Relaxed structures: YLuS3

In YLuS3, a fraction x of the Lu atoms was replaced by Sc. Every composition used one cell of 10 atoms with 2 of these sites, and the atoms and the lattice relaxed.

YLuS3 (Cmcm), relaxed in r2SCAN (VASP):
{"group": "Cmcm", "cell": {"a": 3.772, "b": 12.417, "c": 9.408}, "sites": [["Lu", "4a", 0, 0, 0], ["S", "4c", 0, 0.0939, 0.25], ["S", "8f", 0, 0.3564, 0.0686], ["Y", "4c", 0, 0.2508, 0.75]]}

YLuS3 (Cmcm), relaxed in PBEsol (VASP):
{"group": "Cmcm", "cell": {"a": 3.732, "b": 12.257, "c": 9.288}, "sites": [["Lu", "4a", 0, 0, 0], ["S", "4c", 0, 0.0931, 0.25], ["S", "8f", 0, 0.3549, 0.0677], ["Y", "4c", 0, 0.251, 0.75]]}

YLuS3 (Cmcm), relaxed in optPBE-vdW (VASP):
{"group": "Cmcm", "cell": {"a": 3.788, "b": 12.466, "c": 9.452}, "sites": [["Lu", "4a", 0, 0, 0], ["S", "4c", 0, 0.0937, 0.25], ["S", "8f", 0, 0.3559, 0.0683], ["Y", "4c", 0, 0.2509, 0.75]]}

YLuS3 (Cmcm), relaxed in LDA (GPAW):
{"group": "Cmcm", "cell": {"a": 3.698, "b": 12.13, "c": 9.188}, "sites": [["Lu", "4a", 0, 0, 0], ["S", "4c", 0, 0.0926, 0.25], ["S", "8f", 0, 0.3547, 0.0674], ["Y", "4c", 0, 0.2512, 0.75]]}

Y2LuScS6 (C2/m), relaxed in optPBE-vdW (VASP):
{"group": "C2/m", "cell": {"a": 12.264, "b": 3.754, "c": 9.455, "beta": 92.67}, "sites": [["Lu", "2c", 0, 0, 0.5], ["S", "4i", 0.0895, 0, 0.2479], ["S", "4i", 0.1403, 0.5, 0.9442], ["S", "4i", 0.1441, 0.5, 0.5819], ["Sc", "2a", 0, 0, 0], ["Y", "4i", 0.2491, 0.5, 0.2331]]}

Y2LuScS6 (C2/m), relaxed in LDA (GPAW):
{"group": "C2/m", "cell": {"a": 11.932, "b": 3.668, "c": 9.157, "beta": 91.65}, "sites": [["Lu", "2c", 0, 0, 0.5], ["S", "4i", 0.088, 0, 0.2468], ["S", "4i", 0.1417, 0.5, 0.9418], ["S", "4i", 0.1459, 0.5, 0.5758], ["Sc", "2a", 0, 0, 0], ["Y", "4i", 0.2485, 0.5, 0.2381]]}

YScS3 (Cmcm), relaxed in PBEsol (VASP):
{"group": "Cmcm", "cell": {"a": 3.679, "b": 11.931, "c": 9.092}, "sites": [["S", "4c", 0, 0.0848, 0.25], ["S", "8f", 0, 0.3571, 0.063], ["Sc", "4a", 0, 0, 0], ["Y", "4c", 0, 0.2527, 0.75]]}

YScS3 (Cmcm), relaxed in optPBE-vdW (VASP):
{"group": "Cmcm", "cell": {"a": 3.733, "b": 12.145, "c": 9.234}, "sites": [["S", "4c", 0, 0.0856, 0.25], ["S", "8f", 0, 0.3582, 0.0635], ["Sc", "4a", 0, 0, 0], ["Y", "4c", 0, 0.2529, 0.75]]}

YScS3 (Cmcm), relaxed in LDA (GPAW):
{"group": "Cmcm", "cell": {"a": 3.644, "b": 11.802, "c": 9.001}, "sites": [["S", "4c", 0, 0.0841, 0.25], ["S", "8f", 0, 0.3571, 0.0629], ["Sc", "4a", 0, 0, 0], ["Y", "4c", 0, 0.2528, 0.75]]}
